Relaxed crystal structures

PaNI (R-3m), relaxed in vdW-DF-cx:
{"group": "R-3m", "cell": {"a": 3.931, "c": 32.128}, "sites": [["Pa", "6c", 0, 0, 0.2087], ["N", "6c", 0, 0, 0.1402], ["I", "6c", 0, 0, 0.3866]]}

KSnN (P63mc), relaxed in vdW-DF-cx:
{"group": "P6_3mc", "cell": {"a": 3.407, "c": 12.119}, "sites": [["K", "2a", 0, 0, 0], ["N", "2b", "1/3", "2/3", 0.1547], ["Sn", "2b", "2/3", "1/3", 0.2423]]}

NaSnN (P63mc), relaxed in vdW-DF-cx:
{"group": "P6_3mc", "cell": {"a": 3.328, "c": 11.075}, "sites": [["Na", "2a", 0, 0, 0], ["N", "2b", "1/3", "2/3", 0.1439], ["Sn", "2b", "2/3", "1/3", 0.2424]]}

LiSnN (P63mc), relaxed in vdW-DF-cx:
{"group": "P6_3mc", "cell": {"a": 3.235, "c": 10.167}, "sites": [["Li", "2a", 0, 0, 0], ["N", "2b", "1/3", "2/3", 0.1124], ["Sn", "2b", "2/3", "1/3", 0.2285]]}

LiSnN (P63mc), relaxed in vdW-DF-cx:
{"group": "P6_3mc", "cell": {"a": 3.245, "c": 9.875}, "sites": [["Li", "2b", "2/3", "1/3", 0], ["N", "2b", "1/3", "2/3", 0.117], ["Sn", "2a", 0, 0, 0.2349]]}

LiSnN (R3m), relaxed in vdW-DF-cx:
{"group": "R3m", "cell": {"a": 3.237, "c": 15.211}, "sites": [["Li", "3a", 0, 0, 0], ["N", "3a", 0, 0, 0.7423], ["Sn", "3a", 0, 0, 0.4864]]}

LiSnN (P3m1), relaxed in vdW-DF-cx:
{"group": "P3m1", "cell": {"a": 3.242, "c": 4.932}, "sites": [["Li", "1a", 0, 0, 0], ["N", "1b", "1/3", "2/3", 0.2316], ["Sn", "1c", "2/3", "1/3", 0.4683]]}

LiSnN (R3m), relaxed in vdW-DF-cx:
{"group": "R3m", "cell": {"a": 3.239, "c": 30.014}, "sites": [["Li", "3a", 0, 0, 0], ["N", "3a", 0, 0, 0.7052], ["Sn", "3a", 0, 0, 0.4109], ["Li", "3a", 0, 0, 0.165], ["N", "3a", 0, 0, 0.8694], ["Sn", "3a", 0, 0, 0.5752]]}

LiGeN (P3m1), relaxed in vdW-DF-cx:
{"group": "P3m1", "cell": {"a": 2.988, "c": 4.688}, "sites": [["Li", "1a", 0, 0, 0], ["N", "1b", "1/3", "2/3", 0.2747], ["Ge", "1c", "2/3", "1/3", 0.4872]]}

NaSnN (P63mc), relaxed in vdW-DF-cx:
{"group": "P6_3mc", "cell": {"a": 3.334, "c": 10.914}, "sites": [["Na", "2b", "2/3", "1/3", 0], ["N", "2b", "1/3", "2/3", 0.1459], ["Sn", "2a", 0, 0, 0.245]]}

LiSnN (R3m), relaxed in r2SCAN:
{"group": "R3m", "cell": {"a": 3.242, "c": 30.393}, "sites": [["Li", "3a", 0, 0, 0], ["N", "3a", 0, 0, 0.7045], ["Sn", "3a", 0, 0, 0.4093], ["Li", "3a", 0, 0, 0.1647], ["N", "3a", 0, 0, 0.8686], ["Sn", "3a", 0, 0, 0.5733]]}
